Relaxed structures: P3121 BaZnO2(10-10) on P21/m PbTi3O7(001)

2 cells of BaZnO2(10-10) on 3 of PbTi3O7(001), with [0001] along [100]; the film is strained by −1.7% and −2.6% in the plane and +2.6% along its normal. The learned potential PET-MAD placed the film on the substrate, for up to three pairs of terminations. DFT then relaxed up to 6 Å on each side of the interface, with the rest of the substrate held and the rest of the film rigid, and the same atoms of each slab alone.

The interface (24 Ba, 132 O, 12 Pb, 36 Ti and 24 Zn atoms), relaxed in r2SCAN+rVV10:
228
Lattice="0 6.5848 0 -11.4238 0 0 0 0 56" pbc="T T F"
O -8.57 1.172 7.316
O -4.762 1.172 7.316
O -0.954 1.172 7.316
Pb -10.476 2.668 7.569
Pb -6.668 2.668 7.569
Pb -2.86 2.668 7.569
O -8.57 4.562 8.476
O -4.762 4.562 8.476
O -0.954 4.562 8.476
Ti -8.573 6.394 8.522
Ti -4.765 6.394 8.522
Ti -0.957 6.394 8.522
O -10.476 6.572 8.813
O -6.668 6.572 8.813
O -2.86 6.572 8.813
O -10.475 2.515 9.88
O -6.667 2.515 9.88
O -2.86 2.515 9.88
O -8.571 0.556 10.339
O -4.763 0.556 10.339
O -0.955 0.556 10.339
Ti -10.475 0.778 10.606
Ti -6.667 0.778 10.606
Ti -2.859 0.778 10.606
Pb -8.57 3.824 10.727
Pb -4.763 3.824 10.727
Pb -0.954 3.824 10.727
O -10.475 5.472 11.329
O -6.667 5.472 11.329
O -2.86 5.472 11.329
O -10.475 1.133 12.5
O -6.667 1.133 12.5
O -2.859 1.133 12.5
Ti -10.472 5.727 13.121
Ti -6.664 5.727 13.121
Ti -2.856 5.727 13.121
O -10.472 3.81 13.41
O -6.664 3.81 13.41
O -2.856 3.81 13.41
O -8.568 5.806 13.525
O -4.76 5.806 13.525
O -0.952 5.806 13.525
Ti -10.472 2.176 14.09
Ti -6.664 2.176 14.09
Ti -2.856 2.176 14.09
O -8.568 1.917 14.551
O -4.76 1.917 14.551
O -0.952 1.917 14.551
O -10.472 0.093 15
O -6.664 0.093 15
O -2.856 0.093 15
Ti -8.568 6.419 15.461
Ti -4.76 6.419 15.461
Ti -0.952 6.419 15.461
O -10.472 2.789 16.026
O -6.664 2.789 16.026
O -2.856 2.789 16.026
O -8.568 4.785 16.141
O -4.76 4.785 16.141
O -0.952 4.785 16.141
Ti -8.568 2.868 16.43
Ti -4.76 2.868 16.43
Ti -0.952 2.868 16.43
O -8.568 0.895 17.054
O -4.76 0.895 17.054
O -0.952 0.895 17.054
O -8.568 3.151 18.227
O -4.76 3.151 18.227
O -0.952 3.151 18.227
Pb -10.472 4.875 18.478
Pb -6.664 4.875 18.478
Pb -2.856 4.875 18.478
Ti -8.568 1.275 19.009
Ti -4.76 1.275 19.009
Ti -0.952 1.275 19.009
O -10.472 1.482 19.296
O -6.664 1.482 19.296
O -2.856 1.482 19.296
O -8.568 6.071 19.497
O -4.76 6.071 19.497
O -0.952 6.071 19.497
O -10.472 4.048 20.666
O -6.664 4.048 20.666
O -2.856 4.048 20.666
O -8.568 2.053 20.867
O -4.76 2.053 20.867
O -0.952 2.053 20.867
Ti -10.472 2.26 21.154
Ti -6.664 2.26 21.154
Ti -2.856 2.26 21.154
Pb -8.568 5.244 21.686
Pb -4.76 5.244 21.686
Pb -0.952 5.244 21.686
O -10.472 0.384 21.936
O -6.664 0.384 21.936
O -2.856 0.384 21.936
O -10.5 2.618 23.111
O -6.636 2.601 23.12
O -2.859 2.616 23.105
Ti -10.5 0.702 23.716
Ti -6.639 0.707 23.714
Ti -2.861 0.661 23.725
O -6.687 5.33 23.932
O -10.454 5.337 23.96
O -2.867 5.328 23.991
O -8.577 0.697 24.206
O -4.755 0.7 24.179
O -0.961 0.714 24.177
Ti -2.873 3.7 24.671
Ti -10.401 3.764 24.725
Ti -6.72 3.788 24.744
O -8.566 3.362 25.033
O -4.758 3.397 25.156
O -0.961 3.454 25.154
O -6.673 1.527 25.635
O -10.481 1.623 25.608
O -2.856 1.663 25.63
Ti -8.573 1.447 25.985
Ti -4.765 1.413 26.087
Ti -0.957 1.434 26.074
O -6.554 4.51 26.524
O -2.87 4.317 26.563
O -10.54 4.493 26.569
O -1.16 6.427 26.924
Ti -4.78 4.358 27.008
Ti -0.942 4.37 26.973
O -4.499 6.404 26.965
O -8.736 0.026 27.214
O -8.469 2.718 27.543
O -5.089 2.427 27.617
O -0.704 2.479 27.619
Ti -8.763 4.645 27.821
Zn -2.849 6.13 28.124
Zn -8.688 1.367 28.755
O -1.419 4.712 28.764
O -4.546 4.584 28.853
O -7.432 4.948 28.991
Zn -6.139 3.476 29.143
O -9.97 4.433 29.19
Zn -0.132 3.366 29.393
Ba -0.116 0.218 29.549
Ba -5.596 0.329 29.498
O -3.06 0.331 29.874
O -9.157 0.622 30.316
O -6.61 2.561 30.7
O -0.884 2.529 30.858
Ba -2.834 4.446 31.164
Zn -2.308 1.18 31.425
Ba -8.461 4.596 31.375
Zn -7.883 1.263 31.563
O -1.058 6.305 31.989
O -6.6 6.431 31.999
O -3.029 2.061 32.949
O -8.674 2.104 33.046
Ba -11.325 2.371 33.213
Ba -5.611 2.395 33.223
O -4.105 4.795 33.504
Zn -0.134 5.65 33.521
O -9.843 4.832 33.582
Zn -5.797 5.661 33.556
Zn -8.671 3.46 34.444
Zn -2.959 3.46 34.444
O -6.979 4.315 34.44
O -1.267 4.315 34.44
Ba -8.473 0.169 34.812
Ba -2.761 0.169 34.812
O -5.834 0.461 35.033
O -0.122 0.461 35.033
O -9.483 2.656 35.97
O -3.771 2.656 35.97
Zn -10.81 1.272 36.605
Zn -5.098 1.272 36.605
Ba -11.263 4.561 36.606
Ba -5.551 4.561 36.606
O -9.494 6.468 37.242
O -3.782 6.468 37.242
O -5.839 2.081 38.175
O -0.127 2.081 38.175
Ba -8.474 2.375 38.401
Ba -2.762 2.375 38.401
O -6.979 4.814 38.769
O -1.267 4.814 38.769
Zn -8.671 5.669 38.765
Zn -2.959 5.669 38.765
Zn -5.815 3.46 39.655
Zn -0.103 3.46 39.655
O -9.835 4.315 39.651
O -4.123 4.315 39.651
Ba -11.329 0.169 40.023
Ba -5.617 0.169 40.023
O -8.69 0.461 40.245
O -2.978 0.461 40.245
O -6.627 2.656 41.181
O -0.915 2.656 41.181
Zn -7.954 1.272 41.817
Zn -2.242 1.272 41.817
Ba -8.408 4.561 41.817
Ba -2.696 4.561 41.817
O -6.638 6.468 42.454
O -0.926 6.468 42.454
O -8.697 2.105 43.372
O -2.985 2.105 43.372
Ba -11.328 2.39 43.601
Ba -5.617 2.39 43.601
O -9.816 4.821 43.998
O -4.104 4.821 43.998
Zn -5.812 5.679 43.987
Zn -0.1 5.679 43.987
Zn -8.633 3.47 44.865
Zn -2.922 3.47 44.865
O -6.936 4.319 44.903
O -1.224 4.319 44.903
Ba -8.495 0.174 45.233
Ba -2.783 0.174 45.233
O -5.856 0.49 45.413
O -0.145 0.49 45.413
O -9.445 2.707 46.419
O -3.733 2.707 46.419
Zn -10.878 1.282 47.023
Zn -5.166 1.282 47.023
Ba -11.171 4.567 47.048
Ba -5.459 4.567 47.048
O -9.5 6.552 47.658
O -3.788 6.552 47.658
O -6.144 2.356 48.236
O -0.432 2.356 48.236
Ba -8.472 1.96 48.687
Ba -2.76 1.96 48.687

The strained slab of P3121 BaZnO2(10-10) alone (24 Ba, 48 O and 24 Zn atoms), relaxed in r2SCAN+rVV10:
96
Lattice="0 6.5848 0 -11.4238 0 0 0 0 33.6" pbc="T T F"
O -1.131 4.949 6.593
O -6.65 5.465 6.822
Zn -2.901 4.975 6.994
Zn -8.462 5.609 7.074
Ba -11.389 0.349 7.743
O -4.1 3.732 7.672
Zn -0.139 3.747 7.654
O -9.842 4.472 7.664
Ba -5.367 0.867 7.823
Zn -5.935 4.062 7.799
O -3.067 0.044 8.276
O -8.916 0.483 8.274
O -0.889 2.585 8.941
O -6.663 2.845 9.069
Zn -2.269 1.181 9.619
Zn -7.962 1.373 9.619
Ba -2.667 4.48 9.86
Ba -8.452 4.666 9.857
O -6.539 0.007 10.269
O -0.847 6.464 10.281
O -2.971 2.052 11.21
O -8.696 2.086 11.264
Ba -11.325 2.329 11.436
Ba -5.645 2.376 11.508
Zn -5.83 5.692 11.815
O -4.147 4.802 11.926
Zn -0.121 5.669 11.854
O -9.864 4.809 11.957
Zn -8.682 3.452 12.745
Zn -2.97 3.452 12.745
O -6.99 4.307 12.741
O -1.278 4.307 12.741
Ba -8.484 0.16 13.113
Ba -2.772 0.16 13.113
O -5.845 0.452 13.335
O -0.133 0.452 13.335
O -9.494 2.647 14.271
O -3.782 2.647 14.271
Zn -10.821 1.263 14.907
Zn -5.109 1.263 14.907
Ba -11.274 4.552 14.907
Ba -5.562 4.552 14.907
O -9.505 6.459 15.543
O -3.793 6.459 15.543
O -5.85 2.072 16.476
O -0.138 2.072 16.476
Ba -8.485 2.367 16.703
Ba -2.773 2.367 16.703
O -6.99 4.806 17.07
O -1.278 4.806 17.07
Zn -8.682 5.66 17.066
Zn -2.97 5.66 17.066
Zn -5.826 3.452 17.956
Zn -0.114 3.452 17.956
O -9.846 4.307 17.952
O -4.134 4.307 17.952
Ba -11.34 0.16 18.324
Ba -5.628 0.16 18.324
O -8.701 0.452 18.546
O -2.989 0.452 18.546
O -6.638 2.647 19.483
O -0.926 2.647 19.483
Zn -7.965 1.263 20.118
Zn -2.253 1.263 20.118
Ba -8.418 4.552 20.119
Ba -2.707 4.552 20.119
O -6.649 6.459 20.755
O -0.937 6.459 20.755
O -8.708 2.096 21.673
O -2.996 2.096 21.673
Ba -11.339 2.382 21.902
Ba -5.627 2.382 21.902
O -9.827 4.813 22.3
O -4.115 4.813 22.3
Zn -5.823 5.67 22.288
Zn -0.111 5.67 22.288
Zn -8.644 3.461 23.166
Zn -2.932 3.461 23.166
O -6.947 4.31 23.204
O -1.235 4.31 23.204
Ba -8.506 0.166 23.534
Ba -2.794 0.166 23.534
O -5.867 0.482 23.714
O -0.155 0.482 23.714
O -9.456 2.698 24.721
O -3.744 2.698 24.721
Zn -10.889 1.274 25.324
Zn -5.177 1.274 25.324
Ba -11.182 4.559 25.349
Ba -5.47 4.559 25.349
O -9.511 6.543 25.959
O -3.799 6.543 25.959
O -6.155 2.347 26.537
O -0.443 2.347 26.537
Ba -8.483 1.951 26.988
Ba -2.771 1.951 26.988

The interface (24 Ba, 132 O, 12 Pb, 36 Ti and 24 Zn atoms), relaxed in r2SCAN+rVV10:
228
Lattice="0 6.5848 0 -11.4238 0 0 0 0 56" pbc="T T F"
O -8.57 1.172 7.413
O -4.762 1.172 7.413
O -0.954 1.172 7.413
Pb -10.476 2.668 7.665
Pb -6.668 2.668 7.665
Pb -2.86 2.668 7.665
O -8.57 4.562 8.572
O -4.762 4.562 8.572
O -0.954 4.562 8.572
Ti -8.573 6.394 8.619
Ti -4.765 6.394 8.619
Ti -0.957 6.394 8.619
O -10.476 6.572 8.909
O -6.668 6.572 8.909
O -2.86 6.572 8.909
O -10.475 2.515 9.977
O -6.667 2.515 9.977
O -2.86 2.515 9.977
O -8.571 0.556 10.435
O -4.763 0.556 10.435
O -0.955 0.556 10.435
Ti -10.475 0.778 10.702
Ti -6.667 0.778 10.702
Ti -2.859 0.778 10.702
Pb -8.57 3.824 10.823
Pb -4.763 3.824 10.823
Pb -0.954 3.824 10.823
O -10.475 5.472 11.425
O -6.667 5.472 11.425
O -2.86 5.472 11.425
O -10.475 1.133 12.597
O -6.667 1.133 12.597
O -2.859 1.133 12.597
Ti -10.472 5.727 13.218
Ti -6.664 5.727 13.218
Ti -2.856 5.727 13.218
O -10.472 3.81 13.506
O -6.664 3.81 13.506
O -2.856 3.81 13.506
O -8.568 5.806 13.621
O -4.76 5.806 13.621
O -0.952 5.806 13.621
Ti -10.472 2.176 14.186
Ti -6.664 2.176 14.186
Ti -2.856 2.176 14.186
O -8.568 1.917 14.647
O -4.76 1.917 14.647
O -0.952 1.917 14.647
O -10.472 0.093 15.096
O -6.664 0.093 15.096
O -2.856 0.093 15.096
Ti -8.568 6.419 15.557
Ti -4.76 6.419 15.557
Ti -0.952 6.419 15.557
O -10.472 2.789 16.122
O -6.664 2.789 16.122
O -2.856 2.789 16.122
O -8.568 4.785 16.238
O -4.76 4.785 16.238
O -0.952 4.785 16.238
Ti -8.568 2.868 16.526
Ti -4.76 2.868 16.526
Ti -0.952 2.868 16.526
O -8.568 0.895 17.15
O -4.76 0.895 17.15
O -0.952 0.895 17.15
O -8.568 3.151 18.324
O -4.76 3.151 18.324
O -0.952 3.151 18.324
Pb -10.472 4.875 18.574
Pb -6.664 4.875 18.574
Pb -2.856 4.875 18.574
Ti -8.568 1.275 19.105
Ti -4.76 1.275 19.105
Ti -0.952 1.275 19.105
O -10.472 1.482 19.393
O -6.664 1.482 19.393
O -2.856 1.482 19.393
O -8.568 6.071 19.594
O -4.76 6.071 19.594
O -0.952 6.071 19.594
O -10.472 4.048 20.762
O -6.664 4.048 20.762
O -2.856 4.048 20.762
O -8.568 2.053 20.964
O -4.76 2.053 20.964
O -0.952 2.053 20.964
Ti -10.472 2.26 21.251
Ti -6.664 2.26 21.251
Ti -2.856 2.26 21.251
Pb -8.568 5.244 21.782
Pb -4.76 5.244 21.782
Pb -0.952 5.244 21.782
O -10.472 0.384 22.032
O -6.664 0.384 22.032
O -2.856 0.384 22.032
O -10.462 2.631 23.204
O -2.821 2.611 23.196
O -6.658 2.654 23.209
Ti -10.457 0.652 23.839
Ti -6.673 0.666 23.835
Ti -2.869 0.652 23.829
O -10.405 5.316 24.076
O -2.912 5.31 24.063
O -8.577 0.735 24.221
O -4.75 0.752 24.207
O -6.641 5.339 24.152
O -0.958 0.644 24.311
Ti -2.916 3.693 24.736
Ti -10.347 3.7 24.758
Ti -6.644 3.699 24.809
O -0.912 3.538 25.138
O -4.747 3.43 25.233
O -8.527 3.474 25.24
O -10.502 1.574 25.687
O -6.678 1.607 25.686
O -2.832 1.58 25.723
Ti -0.967 1.213 26.235
Ti -4.76 1.337 26.178
Ti -8.581 1.357 26.206
O -2.802 4.272 26.638
O -10.454 4.381 26.727
Ti -0.889 4.204 26.848
O -6.63 4.306 26.821
O -4.818 6.27 26.843
O -8.552 6.344 26.96
O -0.944 6.242 27.1
Ti -8.455 4.409 27.244
Ti -4.623 4.388 27.169
O -0.841 2.534 27.643
O -4.931 2.373 27.676
O -8.806 2.462 27.657
O -4.278 4.63 28.894
O -8.613 4.664 29.01
Zn -9.978 3.001 29.27
Ba -10.718 6.359 29.264
Ba -6.06 6.545 29.309
Zn -4.925 2.881 29.599
O -4.016 1.4 30.355
O -9.32 1.572 30.355
O -11.174 3.909 30.512
Ba -2.412 3.937 30.995
O -5.803 3.64 31.077
O -0.976 6.452 31.279
Zn -2.726 0.583 31.469
Ba -8.221 3.973 31.546
Zn -8.393 0.712 31.76
O -6.685 6.48 31.776
Zn -11.295 5.115 32.234
Zn -5.435 5.071 32.414
O -3.656 5.702 32.463
O -9.618 5.95 32.53
Ba -11.126 1.796 32.7
Ba -5.191 1.805 32.875
O -2.564 2.02 32.996
O -8.563 2.022 33.245
O -0.627 4.245 33.777
O -6.306 4.252 33.952
Zn -7.592 2.883 34.611
Zn -1.88 2.883 34.611
Ba -8.046 6.172 34.612
Ba -2.334 6.172 34.612
O -6.276 1.494 35.248
O -0.564 1.494 35.248
O -8.333 3.692 36.181
O -2.621 3.692 36.181
Ba -10.968 3.986 36.407
Ba -5.256 3.986 36.407
Zn -11.165 0.695 36.771
Zn -5.453 0.695 36.771
O -9.473 6.425 36.775
O -3.761 6.425 36.775
Zn -8.309 5.071 37.661
Zn -2.597 5.071 37.661
O -6.617 5.926 37.657
O -0.905 5.926 37.657
Ba -8.111 1.78 38.029
Ba -2.399 1.78 38.029
O -11.184 2.072 38.251
O -5.472 2.072 38.251
O -9.121 4.267 39.187
O -3.409 4.267 39.187
Zn -10.448 2.883 39.822
Zn -4.736 2.883 39.822
Ba -10.902 6.172 39.823
Ba -5.19 6.172 39.823
O -9.132 1.494 40.459
O -3.42 1.494 40.459
O -11.189 3.692 41.392
O -5.477 3.692 41.392
Ba -8.112 3.986 41.618
Ba -2.4 3.986 41.618
Zn -8.309 0.695 41.982
Zn -2.597 0.695 41.982
O -6.617 6.425 41.986
O -0.905 6.425 41.986
Zn -11.165 5.071 42.872
Zn -5.453 5.071 42.872
O -9.473 5.926 42.868
O -3.761 5.926 42.868
Ba -10.967 1.78 43.24
Ba -5.255 1.78 43.24
O -8.328 2.072 43.462
O -2.616 2.072 43.462
O -6.328 4.25 44.357
O -0.616 4.25 44.357
Ba -7.976 6.243 44.911
Ba -2.264 6.243 44.911
Zn -7.53 2.826 45.067
Zn -1.819 2.826 45.067
O -6.217 1.435 45.662
O -0.505 1.435 45.662
O -8.277 3.438 46.753
O -2.565 3.438 46.753
Ba -10.949 3.935 46.892
Ba -5.237 3.935 46.892
O -9.447 6.282 47.078
O -3.735 6.282 47.078
Zn -11.118 0.696 47.34
Zn -5.407 0.696 47.34
Zn -8.113 5.068 47.663
Zn -2.401 5.068 47.663
O -6.608 5.951 48.139
O -0.896 5.951 48.139
O -10.707 2.133 48.529
O -4.996 2.133 48.529
Ba -8.241 1.574 48.61
Ba -2.529 1.574 48.61

The strained slab of P3121 BaZnO2(10-10) alone (24 Ba, 48 O and 24 Zn atoms), relaxed in r2SCAN+rVV10:
96
Lattice="0 6.5848 0 -11.4238 0 0 0 0 33.6" pbc="T T F"
O -9.201 4.379 6.964
O -3.489 4.379 6.964
Ba -10.987 5.979 7.31
Ba -5.276 5.979 7.31
Zn -10.056 2.888 7.604
Zn -4.345 2.888 7.604
O -9.512 1.216 8.173
O -3.8 1.216 8.173
O -11.214 3.679 8.991
O -5.502 3.679 8.991
Ba -8.034 4.053 9.321
Ba -2.322 4.053 9.321
O -6.625 6.395 9.533
O -0.913 6.395 9.533
Zn -8.33 0.666 9.588
Zn -2.618 0.666 9.588
Zn -11.127 5.054 10.461
Zn -5.415 5.054 10.461
O -9.449 5.899 10.55
O -3.737 5.899 10.55
Ba -10.982 1.736 10.803
Ba -5.27 1.736 10.803
O -8.327 2.051 11.056
O -2.615 2.05 11.056
O -6.29 4.267 11.968
O -0.578 4.267 11.968
Zn -7.573 2.876 12.637
Zn -1.861 2.876 12.637
Ba -8.027 6.165 12.637
Ba -2.315 6.165 12.637
O -6.257 1.488 13.273
O -0.545 1.488 13.273
O -8.314 3.685 14.206
O -2.602 3.685 14.206
Ba -10.949 3.98 14.432
Ba -5.237 3.98 14.432
Zn -11.146 0.688 14.796
Zn -5.434 0.688 14.796
O -9.454 6.418 14.8
O -3.742 6.418 14.8
Zn -8.29 5.064 15.686
Zn -2.578 5.064 15.686
O -6.598 5.92 15.682
O -0.886 5.92 15.682
Ba -8.092 1.773 16.054
Ba -2.38 1.773 16.054
O -11.165 2.065 16.276
O -5.453 2.065 16.276
O -9.102 4.26 17.212
O -3.39 4.26 17.212
Zn -10.429 2.876 17.848
Zn -4.717 2.876 17.848
Ba -10.883 6.165 17.849
Ba -5.171 6.165 17.849
O -9.113 1.488 18.485
O -3.401 1.488 18.485
O -11.17 3.685 19.418
O -5.458 3.685 19.418
Ba -8.093 3.98 19.644
Ba -2.381 3.98 19.644
Zn -8.29 0.688 20.008
Zn -2.578 0.688 20.008
O -6.598 6.418 20.012
O -0.886 6.418 20.012
Zn -11.146 5.064 20.898
Zn -5.434 5.064 20.898
O -9.454 5.92 20.893
O -3.742 5.92 20.893
Ba -10.948 1.773 21.266
Ba -5.236 1.773 21.266
O -8.309 2.065 21.487
O -2.597 2.065 21.487
O -6.309 4.243 22.382
O -0.597 4.243 22.382
Ba -7.957 6.236 22.937
Ba -2.245 6.236 22.937
Zn -7.511 2.82 23.093
Zn -1.8 2.82 23.093
O -6.198 1.428 23.687
O -0.486 1.428 23.687
O -8.258 3.432 24.779
O -2.546 3.432 24.779
Ba -10.93 3.928 24.917
Ba -5.218 3.928 24.917
O -9.428 6.276 25.104
O -3.716 6.276 25.104
Zn -11.099 0.69 25.365
Zn -5.388 0.69 25.365
Zn -8.094 5.061 25.688
Zn -2.382 5.061 25.688
O -6.589 5.944 26.164
O -0.877 5.944 26.164
Ba -8.222 1.567 26.635
Ba -2.51 1.567 26.635
O -10.688 2.126 26.555
O -4.977 2.126 26.555

The interface (24 Ba, 132 O, 12 Pb, 36 Ti and 24 Zn atoms), relaxed in r2SCAN+rVV10:
228
Lattice="0 6.5848 0 -11.4238 0 0 0 0 56" pbc="T T F"
O -8.57 1.172 7.155
O -4.762 1.172 7.155
O -0.954 1.172 7.155
Pb -10.476 2.668 7.408
Pb -6.668 2.668 7.408
Pb -2.86 2.668 7.408
O -8.57 4.562 8.315
O -4.762 4.562 8.315
O -0.954 4.562 8.315
Ti -8.573 6.394 8.361
Ti -4.765 6.394 8.361
Ti -0.957 6.394 8.361
O -10.476 6.572 8.652
O -6.668 6.572 8.652
O -2.86 6.572 8.652
O -10.475 2.515 9.719
O -6.667 2.515 9.719
O -2.86 2.515 9.719
O -8.571 0.556 10.178
O -4.763 0.556 10.178
O -0.955 0.556 10.178
Ti -10.475 0.778 10.445
Ti -6.667 0.778 10.445
Ti -2.859 0.778 10.445
Pb -8.57 3.824 10.566
Pb -4.763 3.824 10.566
Pb -0.954 3.824 10.566
O -10.475 5.472 11.168
O -6.667 5.472 11.168
O -2.86 5.472 11.168
O -10.475 1.133 12.339
O -6.667 1.133 12.339
O -2.859 1.133 12.339
Ti -10.472 5.727 12.96
Ti -6.664 5.727 12.96
Ti -2.856 5.727 12.96
O -10.472 3.81 13.249
O -6.664 3.81 13.249
O -2.856 3.81 13.249
O -8.568 5.806 13.364
O -4.76 5.806 13.364
O -0.952 5.806 13.364
Ti -10.472 2.176 13.929
Ti -6.664 2.176 13.929
Ti -2.856 2.176 13.929
O -8.568 1.917 14.39
O -4.76 1.917 14.39
O -0.952 1.917 14.39
O -10.472 0.093 14.839
O -6.664 0.093 14.839
O -2.856 0.093 14.839
Ti -8.568 6.419 15.3
Ti -4.76 6.419 15.3
Ti -0.952 6.419 15.3
O -10.472 2.789 15.865
O -6.664 2.789 15.865
O -2.856 2.789 15.865
O -8.568 4.785 15.98
O -4.76 4.785 15.98
O -0.952 4.785 15.98
Ti -8.568 2.868 16.269
Ti -4.76 2.868 16.269
Ti -0.952 2.868 16.269
O -8.568 0.895 16.893
O -4.76 0.895 16.893
O -0.952 0.895 16.893
O -8.568 3.151 18.067
O -4.76 3.151 18.067
O -0.952 3.151 18.067
Pb -10.472 4.875 18.317
Pb -6.664 4.875 18.317
Pb -2.856 4.875 18.317
Ti -8.568 1.275 18.848
Ti -4.76 1.275 18.848
Ti -0.952 1.275 18.848
O -10.472 1.482 19.135
O -6.664 1.482 19.135
O -2.856 1.482 19.135
O -8.568 6.071 19.337
O -4.76 6.071 19.337
O -0.952 6.071 19.337
O -10.472 4.048 20.505
O -6.664 4.048 20.505
O -2.856 4.048 20.505
O -8.568 2.053 20.706
O -4.76 2.053 20.706
O -0.952 2.053 20.706
Ti -10.472 2.26 20.994
Ti -6.664 2.26 20.994
Ti -2.856 2.26 20.994
Pb -8.568 5.244 21.525
Pb -4.76 5.244 21.525
Pb -0.952 5.244 21.525
O -10.472 0.384 21.775
O -6.664 0.384 21.775
O -2.856 0.384 21.775
O -6.653 2.647 22.942
O -10.498 2.644 22.962
O -2.852 2.644 22.967
Ti -6.63 0.649 23.547
Ti -10.502 0.674 23.564
Ti -2.843 0.683 23.57
O -8.565 0.712 23.917
O -4.755 0.725 23.923
O -10.526 5.332 23.885
O -6.629 5.327 23.889
O -2.847 5.337 23.9
O -0.95 0.75 23.955
Ti -6.55 3.692 24.539
Ti -10.603 3.714 24.556
Ti -2.87 3.722 24.585
O -8.584 3.471 24.946
O -4.746 3.425 24.982
O -0.987 3.436 25.025
O -6.664 1.573 25.391
O -10.446 1.544 25.459
O -2.862 1.532 25.477
Ti -8.511 1.179 25.812
Ti -4.789 1.251 25.887
Ti -0.937 1.31 25.931
O -6.661 4.169 26.541
O -10.486 4.253 26.547
O -8.49 6.135 26.489
O -2.89 4.263 26.579
O -4.746 6.227 26.602
O -0.935 6.292 26.635
Ti -8.604 4.077 26.662
Ti -4.817 4.21 27.124
Ti -1.058 4.294 27.122
O -4.75 2.291 27.444
O -8.528 2.352 27.371
O -0.995 2.369 27.508
Ba -3.121 0.262 28.546
Ba -9.758 0.148 28.62
O -1.319 4.871 28.793
O -4.864 4.627 28.857
O -7.623 0.023 29.67
O -10.159 4.288 29.743
Ba -6.609 2.301 29.777
Zn -6.034 5.768 30.132
Ba -0.567 2.553 30.202
Zn -0.18 5.424 30.405
O -4.593 0.507 30.614
O -10.75 0.471 30.997
O -6.342 4.623 31.678
O -1.205 4.745 31.795
Ba -3.715 4.358 31.883
Ba -9.008 4.626 31.899
O -7.783 2.072 32.182
Zn -3.788 1.104 32.267
Zn -9.509 1.288 32.275
O -2.104 2.006 32.258
O -10.588 2.718 33.087
O -4.939 2.408 33.24
Zn -6.599 3.323 33.175
Zn -0.938 3.36 33.2
Ba -6.466 0.11 33.506
Ba -0.733 0.072 33.514
O -3.85 6.271 33.688
O -9.505 6.494 33.773
O -7.458 4.202 34.675
O -1.746 4.202 34.675
Ba -9.238 2.297 35.311
Ba -3.526 2.297 35.311
Zn -8.785 5.586 35.311
Zn -3.073 5.586 35.311
O -7.469 0.39 35.947
O -1.757 0.39 35.947
O -9.526 4.777 36.88
O -3.814 4.777 36.88
Ba -6.449 4.482 37.107
Ba -0.737 4.482 37.107
Zn -6.646 1.189 37.47
Zn -0.934 1.189 37.47
O -10.666 2.044 37.474
O -4.954 2.044 37.474
O -7.81 2.543 38.356
O -2.098 2.543 38.356
Zn -9.502 3.398 38.36
Zn -3.79 3.398 38.36
Ba -9.304 0.104 38.728
Ba -3.592 0.104 38.728
O -6.665 6.397 38.95
O -0.953 6.397 38.95
O -10.314 4.202 39.887
O -4.602 4.202 39.887
Ba -6.382 2.297 40.523
Ba -0.67 2.297 40.523
Zn -5.929 5.586 40.522
Zn -0.217 5.586 40.522
O -10.325 0.39 41.159
O -4.613 0.39 41.159
O -6.67 4.777 42.092
O -0.958 4.777 42.092
Ba -9.305 4.482 42.318
Ba -3.593 4.482 42.318
Zn -9.502 1.189 42.682
Zn -3.79 1.189 42.682
O -7.81 2.044 42.686
O -2.098 2.044 42.686
O -10.666 2.543 43.567
O -4.954 2.543 43.567
Zn -6.644 3.408 43.59
Zn -0.933 3.408 43.59
Ba -6.453 0.088 43.996
Ba -0.741 0.088 43.996
O -9.495 6.398 44.19
O -3.783 6.398 44.19
O -7.38 4.256 45.132
O -1.668 4.256 45.132
Ba -9.227 2.306 45.619
Ba -3.515 2.306 45.619
Zn -8.807 5.597 45.817
Zn -3.095 5.597 45.817
O -7.458 0.384 46.48
O -1.746 0.384 46.48
O -9.605 4.6 47.202
O -3.893 4.6 47.202
Ba -6.387 4.74 47.608
Ba -0.675 4.74 47.608
O -10.739 2.033 47.712
O -5.027 2.033 47.712
Zn -6.818 1.535 47.81
Zn -1.106 1.535 47.81
Zn -9.388 3.036 48.463
Zn -3.676 3.036 48.463
O -7.627 2.856 48.849
O -1.915 2.856 48.849
